Relaxed point defects in Pr4O3I4 (Pmm2)

Each is one defect in a periodic cell, named by the atoms that it adds and removes. Nearby atoms may have rearranged, and its site needn't be the most stable one. Unless it was free, the lattice is the bulk crystal's, which may come from another functional.

One Pr vacancy (I20O15Pr19, charge -3), relaxed in r2SCAN+rVV10:
54
Lattice="8.1551 -8.1809 0 8.1551 0 -9.163 4.0776 8.1809 9.163" pbc="T T T"
Pr 8.157 -0.007 -9.157
I 14.28 -6.135 -7.306
I 10.18 -2.059 -7.295
I 12.251 -0.05 -4.205
I 4.064 -0.015 -4.233
I 8.122 -0.043 -4.19
I 8.146 -4.115 -4.139
I 12.209 -4.123 -4.147
I 16.283 -4.076 -4.114
Pr 10.204 -6.157 -2.361
Pr 18.349 -2.068 -2.362
Pr 6.117 -2.018 -2.38
Pr 10.195 -1.952 -2.37
Pr 14.273 -2.028 -2.423
Pr 6.165 2.032 -2.382
Pr 14.223 2.02 -2.399
O 8.154 -6.094 -1.166
O 12.242 -6.094 -1.167
O 4.068 -2.089 -1.171
O 8.125 -2.124 -1.183
O 12.266 -2.116 -1.197
O 16.308 -2.064 -1.201
O 6.082 -0.03 -1.172
O 14.304 -0.027 -1.192
O 18.355 -0.004 -1.161
O 16.304 2.087 -1.177
O 12.258 6.132 -1.181
O 2.047 0.008 -1.148
O 10.192 -0.164 -1.035
O 7.927 2.097 -1.014
O 12.465 2.098 -1.024
Pr 12.205 0.051 -0.059
Pr 12.255 -4.077 0.045
Pr 4.095 0.004 0.007
Pr 16.288 -0.013 -0.017
Pr 8.192 0.06 -0.043
Pr 8.176 4.079 0.005
Pr 12.203 4.072 0.001
Pr 16.268 4.085 0.041
Pr 8.162 -4.079 0.064
I 6.106 -2.063 1.854
I 10.207 -2.081 1.913
I 14.289 -2.048 1.856
I 2.027 2.033 1.872
I 14.332 2.025 1.939
I 10.202 2.062 1.894
I 10.19 6.168 1.898
I 6.056 2.031 1.95
I 8.181 0.036 4.905
I 12.248 0.041 4.931
I 8.174 4.095 5.018
I 4.097 4.118 5.07
Pr 10.186 2.009 6.794
Pr 6.108 6.153 6.77

One Pr vacancy (I20O15Pr19, charge -2, atomic moments summing to 0.4 μB), loosely relaxed in r2SCAN+rVV10:
54
Lattice="8.1551 -8.1809 0 8.1551 0 -9.163 4.0776 8.1809 9.163" pbc="T T T"
Pr 12.222 -4.094 -9.106
I 14.287 -6.134 -7.292
I 10.193 -2.054 -7.286
I 4.045 -0.02 -4.237
I 8.125 -0.026 -4.208
I 12.264 -0.032 -4.213
I 8.155 -4.126 -4.146
I 12.207 -4.126 -4.14
I 16.305 -4.079 -4.11
Pr 10.201 -6.149 -2.361
Pr 6.12 -2.01 -2.39
Pr 14.267 -2.035 -2.406
Pr 18.348 -2.045 -2.385
Pr 10.187 -1.944 -2.384
Pr 6.166 2.026 -2.384
Pr 14.224 2.019 -2.392
O 8.149 -6.097 -1.17
O 12.239 -6.091 -1.172
O 4.072 -2.093 -1.169
O 8.124 -2.121 -1.186
O 12.257 -2.118 -1.195
O 16.34 -2.11 -1.177
O 2.034 -0.003 -1.157
O 6.084 -0.02 -1.175
O 14.311 -0.03 -1.193
O 18.353 -0.015 -1.19
O 16.306 2.09 -1.179
O 12.224 6.089 -1.167
O 10.191 -0.15 -1.049
O 7.932 2.129 -1.002
O 12.464 2.128 -1.007
Pr 12.195 0.049 -0.069
Pr 8.194 0.057 -0.053
Pr 4.092 0.007 0
Pr 16.298 -0.01 -0.02
Pr 12.229 8.178 0.003
Pr 8.179 -4.077 0.064
Pr 12.218 -4.078 0.054
Pr 8.12 4.064 0.069
Pr 12.253 4.063 0.065
I 6.119 -2.042 1.849
I 10.206 -2.067 1.9
I 14.269 -2.038 1.855
I 2.019 2.018 1.878
I 14.321 2.044 1.922
I 6.063 2.056 1.939
I 10.2 2.056 1.867
I 10.192 6.137 1.863
I 8.206 0.015 4.903
I 12.24 0.01 4.929
I 8.169 4.096 5.019
I 4.083 4.112 5.079
Pr 10.189 2.026 6.787
Pr 6.113 6.148 6.785

One O vacancy (I20O14Pr20, charge -2), relaxed in r2SCAN+rVV10:
54
Lattice="8.1551 -8.1809 0 8.1551 0 -9.163 4.0776 8.1809 9.163" pbc="T T T"
Pr 12.235 -4.094 -9.115
I 14.274 -6.144 -7.302
I 10.187 -2.052 -7.297
I 12.233 0 -4.262
I 8.144 -4.086 -4.162
I 12.24 -4.095 -4.169
I 16.301 -4.093 -4.181
I 4.091 -0.004 -4.217
I 8.15 -0.005 -4.25
Pr 10.207 -6.095 -2.357
Pr 18.341 -2.087 -2.371
Pr 6.142 -2 -2.355
Pr 10.208 -1.987 -2.386
Pr 14.259 -2.031 -2.384
Pr 6.133 2.026 -2.373
Pr 10.19 1.984 -2.39
Pr 14.251 1.994 -2.371
O 8.149 -6.085 -1.164
O 12.244 -6.092 -1.157
O 4.079 -2.086 -1.17
O 16.306 -2.09 -1.171
O 8.183 -2.044 -1.155
O 12.234 -2.041 -1.161
O 2.042 0.013 -1.158
O 18.352 -0.013 -1.167
O 8.169 2.035 -1.16
O 12.217 2.047 -1.163
O 16.315 2.085 -1.174
O 12.246 6.084 -1.166
O 6.104 0.003 -1.132
O 14.29 -0.004 -1.147
Pr 4.08 0.009 0.012
Pr 16.312 -0.012 -0.001
Pr 8.192 -4.067 0.065
Pr 12.233 -4.07 0.06
Pr 8.153 0.005 0.085
Pr 12.238 -0.007 0.071
Pr 8.155 4.07 0.052
Pr 12.185 4.066 0.058
I 6.094 -2.065 1.871
I 10.199 -2.033 1.917
I 14.297 -2.049 1.902
I 2.033 2.039 1.891
I 10.194 2.032 1.911
I 6.099 2.061 1.89
I 14.289 2.058 1.873
I 10.192 6.135 1.886
I 8.155 0.014 4.929
I 12.245 0.005 4.95
I 4.099 4.088 5.002
I 8.158 4.092 5.043
Pr 10.204 2.026 6.79
Pr 6.112 6.158 6.793
Pr 12.233 -0.002 9.154

One O vacancy (I20O14Pr20, charge -1, atomic moments summing to 0.5 μB), loosely relaxed in r2SCAN+rVV10:
54
Lattice="8.1551 -8.1809 0 8.1551 0 -9.163 4.0776 8.1809 9.163" pbc="T T T"
Pr 8.157 -0.002 -9.16
Pr 12.234 -4.093 -9.095
I 14.278 -6.149 -7.297
I 10.195 -2.045 -7.29
I 8.166 -0.009 -4.26
I 12.233 0.003 -4.253
I 8.138 -4.087 -4.157
I 12.235 -4.097 -4.161
I 16.307 -4.087 -4.173
I 4.09 -0.002 -4.232
Pr 10.202 -6.122 -2.365
Pr 18.345 -2.061 -2.37
Pr 6.128 -2.001 -2.364
Pr 10.2 -2.003 -2.363
Pr 14.266 -2.025 -2.382
Pr 6.127 2.02 -2.377
Pr 10.188 2.003 -2.365
Pr 14.263 2 -2.373
O 8.152 -6.088 -1.164
O 12.239 -6.091 -1.159
O 4.076 -2.088 -1.164
O 8.171 -2.058 -1.154
O 12.233 -2.054 -1.158
O 16.311 -2.091 -1.165
O 2.041 0.01 -1.159
O 14.288 -0.004 -1.152
O 18.353 -0.012 -1.16
O 8.164 2.052 -1.154
O 12.224 2.06 -1.16
O 16.316 2.088 -1.165
O 12.245 6.087 -1.168
O 6.104 0.003 -1.141
Pr 4.076 0.007 0.016
Pr 16.314 -0.008 0.009
Pr 8.184 -4.08 0.072
Pr 12.236 -4.08 0.067
Pr 8.139 0.002 0.068
Pr 12.252 -0.004 0.059
Pr 8.152 4.079 0.065
Pr 12.207 4.078 0.066
I 6.097 -2.057 1.877
I 10.192 -2.039 1.877
I 14.29 -2.049 1.893
I 2.034 2.038 1.892
I 6.102 2.047 1.897
I 10.196 2.045 1.881
I 14.291 2.061 1.878
I 10.195 6.139 1.887
I 8.155 0.007 4.912
I 12.243 0 4.931
I 4.095 4.089 5.003
I 8.158 4.089 5.029
Pr 10.2 2.015 6.788
Pr 6.115 6.166 6.785

One I vacancy (I19O15Pr20, charge +1), relaxed in r2SCAN+rVV10:
54
Lattice="8.1551 -8.1809 0 8.1551 0 -9.163 4.0776 8.1809 9.163" pbc="T T T"
Pr 12.249 -4.086 -9.092
I 14.392 -6.147 -7.276
I 10.198 -1.935 -7.28
I 8.176 0.024 -4.258
I 16.312 -4.099 -4.155
I 4.079 0.01 -4.222
I 12.225 0.033 -4.245
I 8.168 -4.109 -4.129
I 12.233 -4.096 -4.123
Pr 6.13 -2.026 -2.422
Pr 10.203 -1.998 -2.399
Pr 14.276 -2.001 -2.397
Pr 18.333 -2.037 -2.404
Pr 6.125 2.014 -2.386
Pr 10.195 2.024 -2.362
Pr 14.274 2.03 -2.373
Pr 10.198 -6.17 -2.343
O 4.098 -2.098 -1.185
O 8.162 -2.074 -1.197
O 12.244 -2.064 -1.188
O 16.308 -2.093 -1.175
O 6.133 -0.014 -1.186
O 14.278 0.01 -1.161
O 18.339 -0.016 -1.18
O 8.139 2.091 -1.156
O 12.237 2.097 -1.156
O 16.328 2.098 -1.159
O 12.223 6.078 -1.179
O 8.16 -6.1 -1.11
O 12.235 -6.097 -1.106
O 2.044 0.007 -1.09
O 10.197 0.002 -1.149
Pr 8.112 -4.063 0.019
Pr 12.27 -4.058 0.025
Pr 4.133 -0.053 -0.015
Pr 8.162 -0.005 0.014
Pr 12.24 0.007 0.02
Pr 16.306 -0.005 0.011
Pr 12.186 8.123 -0.015
Pr 8.139 4.099 0.074
Pr 12.23 4.087 0.09
I 10.199 -2.13 1.864
I 6.126 -2.049 1.878
I 14.278 -2.029 1.878
I 6.003 2.039 1.891
I 10.173 2.027 1.879
I 14.302 2.073 1.876
I 10.186 6.127 1.88
I 8.155 0.011 4.92
I 12.248 0.002 4.943
I 4.071 4.085 5.011
I 8.15 4.089 5.014
Pr 10.191 2.007 6.775
Pr 6.115 6.163 6.793

One I vacancy (I19O15Pr20, charge -1), loosely relaxed in r2SCAN+rVV10:
54
Lattice="8.1551 -8.1809 0 8.1551 0 -9.163 4.0776 8.1809 9.163" pbc="T T T"
Pr 12.256 -4.075 -9.119
I 14.274 -6.156 -7.282
I 10.162 -2.057 -7.279
I 12.177 0.006 -4.258
I 16.303 -4.172 -4.152
I 8.158 -4.01 -4.151
I 4.127 0.001 -4.245
I 12.233 -4.092 -4.126
Pr 10.203 -6.15 -2.372
Pr 6.166 -1.953 -2.375
Pr 10.149 -1.962 -2.373
Pr 14.261 -2.03 -2.38
Pr 18.347 -2.035 -2.386
Pr 6.163 1.96 -2.372
Pr 10.143 1.955 -2.381
Pr 14.262 2.011 -2.39
O 8.152 -6.092 -1.175
O 12.211 -6.11 -1.161
O 4.06 -2.071 -1.165
O 12.257 -2.075 -1.168
O 16.316 -2.087 -1.178
O 2.025 0.005 -1.162
O 14.289 -0.003 -1.17
O 18.351 0.001 -1.179
O 12.252 2.074 -1.17
O 16.314 2.091 -1.18
O 12.233 6.093 -1.183
O 8.158 -2.129 -1.121
O 6.052 0.001 -1.063
O 10.258 0 -1.072
O 8.154 2.132 -1.123
Pr 12.228 -4.092 0.041
Pr 4.05 0.002 0.046
Pr 8.156 0 -0.041
Pr 12.262 -0.002 0.035
Pr 16.319 0.003 -0.004
Pr 20.382 -0.001 0.001
Pr 12.206 4.078 0.041
Pr 8.153 -4.106 0.092
Pr 8.155 4.107 0.087
I 6.101 -2.064 1.898
I 10.213 -2.067 1.887
I 14.287 -2.04 1.885
I 2.011 2.036 1.901
I 6.099 2.061 1.888
I 10.209 2.063 1.889
I 14.293 2.066 1.868
I 10.214 6.158 1.88
I 8.154 -0.02 4.914
I 12.247 0.024 4.921
I 4.065 4.085 5.026
I 8.159 4.097 5.028
Pr 10.198 2.036 6.778
Pr 6.126 6.173 6.779

One interstitial Pr atom (I20O15Pr21, charge +3), loosely relaxed in r2SCAN+rVV10:
56
Lattice="8.1551 -8.1809 0 8.1551 0 -9.163 4.0776 8.1809 9.163" pbc="T T T"
I 14.464 -6.063 -7.263
I 10.264 -2.165 -7.323
I 4.071 -0.022 -4.325
I 8.17 0.085 -4.284
I 8.174 -4.115 -4.184
I 12.239 -0.031 -4.231
I 12.239 -4.112 -4.112
I 16.141 -4.106 -3.517
Pr 6.093 -2.009 -2.597
Pr 10.192 -6.239 -2.46
Pr 10.197 -2.003 -2.42
Pr 14.269 1.989 -2.443
Pr 14.167 -1.964 -2.296
Pr 18.318 -2.016 -2.34
Pr 6.007 1.922 -2.335
Pr 10.176 1.955 -2.329
O 8.125 -6.222 -1.309
O 4.107 -2.2 -1.284
O 8.11 -2.043 -1.313
O 2.054 -0.099 -1.244
O 6.079 -0.099 -1.216
O 18.332 -0.017 -1.179
O 14.269 0.052 -1.155
O 12.246 2.129 -1.216
O 16.339 2.071 -1.243
O 12.241 6.013 -1.238
O 12.161 -6.154 -1.137
O 12.179 -2.097 -1.104
O 16.267 -2.073 -1.111
O 10.2 -0.02 -1.138
O 8.098 2.036 -1.135
Pr 7.909 -4.132 -0.361
Pr 4.078 -0.141 -0.069
Pr 8.12 -0.025 -0.025
Pr 16.309 -0.008 0.022
Pr 12.257 0.069 0.018
Pr 16.305 4.035 -0.018
Pr 12.197 -4.132 0.088
Pr 8.107 4.066 0.084
Pr 12.246 4.076 0.089
I 6.086 1.954 1.84
I 10.195 2.108 1.846
I 10.226 6.153 1.848
I 6.281 -2.214 1.916
I 14.254 -2.083 1.854
I 10.334 -1.733 1.9
I 2.188 1.637 1.87
I 14.33 2.045 1.87
Pr 8.911 -4.15 2.853
I 3.753 4.049 4.814
I 8.13 -0.13 4.883
I 12.241 -0.068 4.869
I 8.086 4.019 4.895
Pr 10.164 1.895 6.602
Pr 6.104 6.115 6.678
Pr 4.084 8.105 9.092

One interstitial Pr atom (I20O15Pr21, charge +1, atomic moments summing to 1 μB), loosely relaxed in r2SCAN+rVV10:
56
Lattice="8.1551 -8.1809 0 8.1551 0 -9.163 4.0776 8.1809 9.163" pbc="T T T"
Pr 12.251 -4.097 -9.018
I 10.188 -2.124 -7.286
I 14.273 -6.113 -7.247
I 16.483 -4.066 -4.27
I 4.041 -0.064 -4.283
I 8.142 -0.029 -4.257
I 8.137 -4.127 -4.159
I 12.241 -4.067 -4.161
I 12.254 0.082 -4.234
Pr 6.103 1.979 -2.528
Pr 10.16 -6.202 -2.421
Pr 6.111 -2.053 -2.404
Pr 10.165 -1.993 -2.432
Pr 14.283 -1.951 -2.426
Pr 10.194 2.004 -2.372
Pr 18.338 -2.001 -2.338
Pr 14.331 1.957 -2.237
O 12.233 -6.179 -1.279
O 8.151 -6.097 -1.155
O 8.143 -2.092 -1.188
O 16.286 -2.094 -1.159
O 12.216 -2.007 -1.244
O 6.09 0.001 -1.248
O 10.15 0.006 -1.175
O 8.097 2.123 -1.245
O 4.118 -2.108 -1.129
O 2.032 0.011 -1.12
O 14.285 -0.046 -1.057
O 18.32 -0.001 -1.119
O 12.227 2.04 -1.09
O 16.35 2.073 -1.064
O 12.225 6.108 -1.1
Pr 12.338 -4.105 -0.253
Pr 8.083 0.051 -0.077
Pr 4.093 -0.007 -0.01
Pr 12.184 -0.004 0.036
Pr 8.111 4.088 0.029
Pr 12.193 8.151 0.031
Pr 8.147 -4.08 0.058
Pr 16.321 -0.019 0.096
Pr 12.211 4.078 0.107
I 10.117 2.155 1.846
I 14.094 -2.164 1.95
I 6.085 -2.008 1.866
I 1.871 1.682 1.924
I 14.25 1.995 1.91
I 5.998 2.089 1.879
I 10.135 6.128 1.897
I 9.868 -1.532 1.97
Pr 11.319 -3.961 2.883
I 12.211 -0.071 4.952
I 8.139 0.053 4.993
I 8.129 4.058 5.071
I 4.283 4.061 5.608
Pr 10.192 2.01 6.823
Pr 6.166 6.193 6.88

One interstitial Pr atom (I20O15Pr21, charge +2, atomic moments summing to 0.6 μB), loosely relaxed in r2SCAN+rVV10:
56
Lattice="8.1551 -8.1809 0 8.1551 0 -9.163 4.0776 8.1809 9.163" pbc="T T T"
I 14.429 -6.075 -7.298
I 10.267 -2.143 -7.328
I 4.079 -0.017 -4.339
I 8.172 0.116 -4.289
I 8.165 -4.11 -4.194
I 12.253 -0.027 -4.241
I 12.264 -4.107 -4.128
I 16.121 -4.096 -3.514
Pr 6.084 -2.023 -2.569
Pr 10.197 -6.245 -2.495
Pr 10.208 -1.99 -2.447
Pr 14.262 1.994 -2.428
Pr 14.177 -1.974 -2.281
Pr 18.321 -2.021 -2.319
Pr 6.02 1.931 -2.329
Pr 10.18 1.971 -2.309
O 8.148 -6.231 -1.32
O 4.087 -2.171 -1.289
O 8.134 -2.023 -1.329
O 12.162 -6.163 -1.16
O 2.05 -0.091 -1.245
O 6.08 -0.094 -1.207
O 18.333 -0.014 -1.16
O 16.321 2.047 -1.239
O 12.243 2.107 -1.193
O 12.241 6.033 -1.223
O 12.177 -2.085 -1.112
O 16.269 -2.069 -1.094
O 10.203 -0.017 -1.13
O 14.261 0.041 -1.135
O 8.1 2.032 -1.122
Pr 8.019 -4.126 -0.38
Pr 4.069 -0.132 -0.073
Pr 12.169 -4.135 0.043
Pr 8.125 -0.032 -0.025
Pr 16.304 -0.008 0.033
Pr 12.25 0.056 0.032
Pr 8.107 4.066 0.103
Pr 12.257 4.076 0.083
I 6.081 1.953 1.836
I 10.194 2.084 1.847
I 6.259 -2.209 1.87
I 14.243 -2.089 1.859
I 10.331 -1.77 1.904
I 2.219 1.649 1.871
I 14.335 2.04 1.869
I 10.22 6.153 1.85
Pr 8.821 -4.182 2.841
I 3.782 4.043 4.848
I 8.123 -0.143 4.894
I 12.23 -0.068 4.87
I 8.082 4.012 4.9
Pr 10.155 1.91 6.632
Pr 6.096 6.104 6.681
Pr 8.158 4.039 9.122
Pr 4.093 8.116 9.095

One interstitial O atom (I20O16Pr20, charge -2), loosely relaxed in r2SCAN+rVV10:
56
Lattice="8.1551 -8.1809 0 8.1551 0 -9.163 4.0776 8.1809 9.163" pbc="T T T"
I 14.279 -6.153 -7.312
I 10.177 -2.106 -7.349
I 16.264 -4.11 -4.191
I 4.085 -0.018 -4.245
I 8.158 -0.013 -4.243
I 12.193 -0.039 -4.24
I 12.197 -4.081 -4.147
I 8.213 -4.032 -4.08
Pr 18.349 -2.027 -2.461
Pr 10.196 -6.178 -2.367
Pr 6.128 -1.988 -2.353
Pr 6.048 2.015 -2.425
Pr 14.312 1.991 -2.449
Pr 10.196 -1.991 -2.339
Pr 14.26 -2.039 -2.325
Pr 10.185 2.111 -2.288
O 7.988 2.049 -1.3
O 12.378 2.043 -1.287
O 8.143 -6.105 -1.217
O 16.325 -2.077 -1.188
O 18.361 0.002 -1.219
O 16.356 2.062 -1.243
O 12.221 6.088 -1.16
O 12.205 -6.1 -1.147
O 4.097 -2.092 -1.149
O 12.22 -2.07 -1.122
O 8.151 -2.043 -1.128
O 2.048 -0.007 -1.139
O 6.095 0.002 -1.128
O 10.194 -0.015 -1.144
O 14.273 -0.009 -1.142
Pr 8.132 -4.097 0.02
Pr 4.08 -0.012 0.035
Pr 16.325 -0.02 -0.043
Pr 20.367 -0.026 -0.032
Pr 8.189 0.112 0.014
Pr 12.203 0.093 0.017
O 10.162 2.609 -0.034
Pr 8.327 4.02 0.004
Pr 12.029 3.997 0.026
Pr 16.335 4.042 0.008
Pr 12.223 -4.089 0.08
I 14.303 -2.08 1.817
I 14.308 2.033 1.845
I 6.107 -2.07 1.85
I 10.177 -2.06 1.866
I 2.013 2.028 1.857
I 6.114 2.038 1.882
I 10.191 6.144 1.878
I 10.255 1.923 2.788
I 8.051 -0.115 4.924
I 12.38 -0.107 4.95
I 4.088 4.071 4.966
I 8.138 4.16 5.047
Pr 10.21 1.974 6.635
Pr 6.103 6.116 6.844

One interstitial I atom (I21O15Pr20, charge +1), loosely relaxed in r2SCAN+rVV10:
56
Lattice="8.1551 -8.1809 0 8.1551 0 -9.163 4.0776 8.1809 9.163" pbc="T T T"
Pr 12.264 -4.126 -9.108
I 14.298 -6.16 -7.276
I 10.215 -2.135 -7.331
I 12.474 -0.291 -4.41
I 16.407 -4.077 -4.29
I 12.226 -4.173 -4.235
I 8.189 -4.144 -4.156
I 4.094 -0.043 -4.243
I 8.187 -0.023 -4.238
Pr 10.678 1.875 -3.054
Pr 14.394 1.964 -2.462
Pr 10.19 -6.221 -2.383
Pr 6.155 -2.065 -2.393
Pr 10.243 -2.11 -2.412
Pr 5.924 2.022 -2.406
Pr 14.342 -2.154 -2.274
Pr 18.358 -2.059 -2.336
O 12.282 2.044 -1.385
O 8.189 -6.152 -1.154
O 8.185 -2.229 -1.174
O 4.13 -2.126 -1.183
O 12.254 -2.122 -1.166
O 10.223 -0.137 -1.243
O 14.317 -0.03 -1.199
O 16.368 2.075 -1.211
O 12.262 6.035 -1.179
O 14.267 -4.134 -1.083
O 2.076 -0.052 -1.139
O 6.181 -0.03 -1.148
O 18.383 -0.032 -1.138
O 4.036 2.013 -1.129
I 8.601 2.327 -1.121
O 16.362 -2.072 -1.008
Pr 12.216 0.004 -0.092
Pr 4.119 -0.072 0.032
Pr 16.339 0.068 0.029
Pr 12.247 4.009 -0.01
Pr 12.272 8.124 0.018
Pr 8.175 -4.2 0.102
Pr 12.276 -4.126 0.097
Pr 8.212 -0.345 0.118
Pr 8.077 4.532 0.661
I 14.293 2.06 1.811
I 6.133 -2.154 1.88
I 10.238 -2.144 1.905
I 2.095 1.96 1.941
I 6.19 1.992 1.926
I 14.117 -1.816 2.043
I 10.349 2.013 2.007
I 10.358 6.239 2.016
I 8.233 -0.078 4.936
I 4.266 4.177 4.859
I 12.248 -0.052 4.962
I 8.234 4.084 4.957
Pr 10.253 1.97 6.757
Pr 6.16 6.136 6.79

One interstitial I atom (I21O15Pr20, charge +3), relaxed in r2SCAN+rVV10:
56
Lattice="8.1551 -8.1809 0 8.1551 0 -9.163 4.0776 8.1809 9.163" pbc="T T T"
Pr 12.32 -4.146 -9.079
I 14.334 -6.202 -7.266
I 10.228 -2.177 -7.332
I 12.627 -0.462 -4.49
I 16.261 -4.078 -4.336
I 8.135 -0.068 -4.273
I 12.265 -4.255 -4.166
I 4.154 -0.045 -4.169
I 8.202 -4.203 -4.141
Pr 10.706 1.48 -3.194
Pr 14.445 1.924 -2.459
Pr 10.215 -6.293 -2.368
Pr 10.265 -2.216 -2.449
Pr 6.202 -2.075 -2.376
Pr 18.289 -2.059 -2.282
Pr 6.065 2.075 -2.304
Pr 14.369 -2.188 -2.215
O 10.261 -0.072 -1.433
O 12.314 1.973 -1.442
O 8.259 -2.195 -1.181
O 12.253 -2.172 -1.151
O 4.17 -2.147 -1.192
O 14.346 -0.069 -1.175
O 6.319 0.055 -1.156
O 16.396 2.052 -1.186
O 8.211 -6.202 -1.123
O 2.07 -0.13 -1.115
O 18.376 -0.084 -1.128
O 4.085 1.993 -1.125
I 9.26 2.982 -1.105
O 12.168 5.861 -1.14
O 14.328 -4.173 -0.895
O 16.337 -2.132 -0.86
Pr 12.245 -0.029 -0.117
Pr 8.339 -0.213 -0.002
Pr 4.15 -0.102 0.009
Pr 12.269 8.069 0.041
Pr 8.192 -4.21 0.094
Pr 12.192 -4.171 0.138
Pr 16.355 0.06 0.085
Pr 12.349 3.871 0.056
Pr 7.692 4.503 0.881
I 6.219 -2.124 1.768
I 10.186 -2.166 1.856
I 6.212 1.867 1.941
I 14.346 2.063 1.854
I 2.107 1.895 1.962
I 10.295 6.048 1.965
I 10.419 1.762 2.076
I 13.988 -1.699 2.182
I 4.16 4.048 4.926
I 8.229 4.055 4.947
I 8.286 -0.132 4.969
I 12.239 -0.154 5.066
Pr 10.278 1.949 6.779
Pr 6.158 6.061 6.824

One interstitial I atom (I21O15Pr20, charge -1), loosely relaxed in r2SCAN+rVV10:
56
Lattice="8.1551 -8.1809 0 8.1551 0 -9.163 4.0776 8.1809 9.163" pbc="T T T"
I 14.105 -6.293 -7.405
I 10.167 -2.107 -7.329
I 4.106 0.001 -4.274
I 8.183 0.096 -4.268
I 8.191 -4.071 -4.18
I 12.25 0.005 -4.218
I 12.344 -4.081 -4.144
I 16.304 -4.098 -3.18
Pr 6.134 -2.024 -2.451
Pr 10.214 -6.173 -2.448
Pr 10.228 -1.994 -2.396
Pr 14.268 2.043 -2.431
Pr 14.251 -1.959 -2.29
Pr 18.374 -1.969 -2.302
Pr 6.109 1.954 -2.291
Pr 10.22 1.964 -2.281
O 4.068 -2.141 -1.297
O 2.026 -0.033 -1.275
O 16.309 2.112 -1.26
O 8.176 -6.124 -1.247
O 12.217 -6.091 -1.2
O 8.178 -2.071 -1.226
O 6.133 -0.069 -1.185
O 18.37 0.047 -1.173
O 14.274 0.073 -1.167
O 12.266 2.122 -1.166
O 12.265 6.097 -1.181
O 12.24 -2.078 -1.149
O 10.227 -0.029 -1.125
O 16.323 -1.976 -1.048
O 8.164 1.955 -1.02
Pr 8.16 -4.104 -0.07
Pr 4.057 -0.053 -0.094
Pr 8.189 -8.169 -0.024
Pr 12.274 0.049 0.032
Pr 16.305 0.053 0.019
Pr 16.304 4.087 0.002
Pr 12.221 -4.094 0.075
Pr 8.164 -0.065 0.068
Pr 8.164 4.091 0.067
Pr 12.257 4.105 0.079
I 5.878 -1.867 1.773
I 10.466 -1.785 1.822
I 2.25 1.77 1.757
I 6.138 2.078 1.847
I 14.323 -2.034 1.873
I 10.218 2.114 1.876
I 14.266 2.075 1.885
I 10.241 6.132 1.853
I 8.254 -4.047 2.935
I 8.16 -0.099 4.889
I 12.239 0.008 4.887
I 8.151 4.067 4.923
I 3.964 4.086 4.989
Pr 10.197 2.004 6.718
Pr 6.101 6.132 6.702

One interstitial I atom (I21O15Pr20, charge -3), relaxed in r2SCAN+rVV10:
56
Lattice="8.1551 -8.1809 0 8.1551 0 -9.163 4.0776 8.1809 9.163" pbc="T T T"
I 10.296 -2.073 -7.315
I 15.386 -6.614 -6.807
I 12.353 -5.449 -6.823
I 4.173 -0.011 -4.227
I 8.249 -4.109 -4.076
I 12.308 -0.073 -4.116
I 16.382 -4.056 -4.028
I 8.374 -0.172 -4.028
I 12.338 -3.972 -3.775
Pr 6.249 -2.024 -2.385
Pr 10.297 -6.192 -2.344
Pr 6.222 1.985 -2.343
Pr 10.227 1.992 -2.29
Pr 14.277 1.978 -2.294
Pr 10.242 -2.089 -2.182
Pr 18.389 -2.084 -2.183
Pr 14.371 -1.972 -2.208
O 4.184 -1.961 -1.276
O 16.354 2.009 -1.247
O 8.34 -6.145 -1.109
O 2.154 -0.033 -1.144
O 6.228 -0.012 -1.126
O 4.196 2.028 -1.148
O 12.214 2.041 -1.08
O 8.199 2.063 -1.101
O 12.33 5.981 -1.073
O 8.201 -2.156 -1.033
O 12.311 -2.082 -1.019
O 16.366 -2.049 -0.997
O 10.205 -0.027 -1.032
O 14.335 0.018 -0.974
O 18.419 -0.031 -1.012
Pr 0.136 -0.078 0.027
Pr 4.184 -0.028 0.027
Pr 12.335 -4.14 0.09
Pr 8.189 -0.042 0.116
Pr 12.237 -0.035 0.11
Pr 8.205 4.072 0.148
Pr 8.198 -4.22 0.182
Pr 16.404 0.131 0.169
Pr 12.28 3.98 0.197
I 6.176 -2.086 1.874
I 6.19 1.988 1.911
I 2.474 2.086 1.924
I 10.251 -2.069 1.982
I 14.348 -2.135 1.966
I 9.929 2.082 1.968
I 10.256 6.054 1.981
I 13.387 1.619 2.375
I 8.189 -0.076 5.039
I 4.109 4.037 5.074
I 8.224 4.036 5.118
I 12.204 -0.164 5.17
Pr 6.157 6.119 6.806
Pr 10.319 2.003 6.905
Pr 8.272 4.124 8.888

One interstitial I atom (I21O15Pr20, charge +2, atomic moments summing to 0.4 μB), loosely relaxed in r2SCAN+rVV10:
56
Lattice="8.1551 -8.1809 0 8.1551 0 -9.163 4.0776 8.1809 9.163" pbc="T T T"
Pr 12.279 -4.117 -9.096
Pr 8.191 -0.053 -9.135
I 14.3 -6.155 -7.278
I 10.211 -2.136 -7.332
I 12.553 -0.37 -4.456
I 16.378 -4.048 -4.318
I 8.153 -0.033 -4.267
I 8.188 -4.15 -4.157
I 12.244 -4.185 -4.21
I 4.108 -0.023 -4.222
Pr 10.698 1.689 -3.136
Pr 14.416 1.958 -2.466
Pr 10.189 -6.228 -2.378
Pr 6.161 -2.057 -2.395
Pr 10.249 -2.148 -2.439
Pr 5.943 2.045 -2.367
Pr 18.341 -2.043 -2.311
Pr 14.352 -2.169 -2.232
O 10.253 -0.089 -1.373
O 12.262 2.041 -1.438
O 8.208 -2.198 -1.19
O 4.133 -2.121 -1.19
O 12.246 -2.128 -1.161
O 6.208 0.011 -1.159
O 14.326 -0.035 -1.191
O 16.372 2.083 -1.204
I 8.711 2.491 -1.163
O 12.24 6.007 -1.173
O 8.19 -6.152 -1.142
O 2.067 -0.062 -1.134
O 18.374 -0.036 -1.137
O 4.035 2.022 -1.118
O 14.274 -4.126 -0.97
O 16.368 -2.118 -0.927
Pr 12.213 0.007 -0.119
Pr 8.247 -0.272 0.045
Pr 4.118 -0.072 0.027
Pr 16.345 0.079 0.048
Pr 12.273 3.985 -0.021
Pr 8.173 -4.18 0.096
Pr 12.225 -4.127 0.125
Pr 7.928 4.518 0.774
I 6.167 -2.115 1.829
I 14.29 2.065 1.808
I 10.218 -2.1 1.87
I 6.185 1.954 1.934
I 2.09 1.95 1.957
I 10.337 1.983 1.993
I 10.327 6.199 2.002
I 14.051 -1.757 2.087
I 4.229 4.127 4.883
I 8.225 4.088 4.945
I 8.25 -0.08 4.952
I 12.24 -0.075 4.987
Pr 10.259 1.982 6.763
Pr 6.159 6.135 6.79
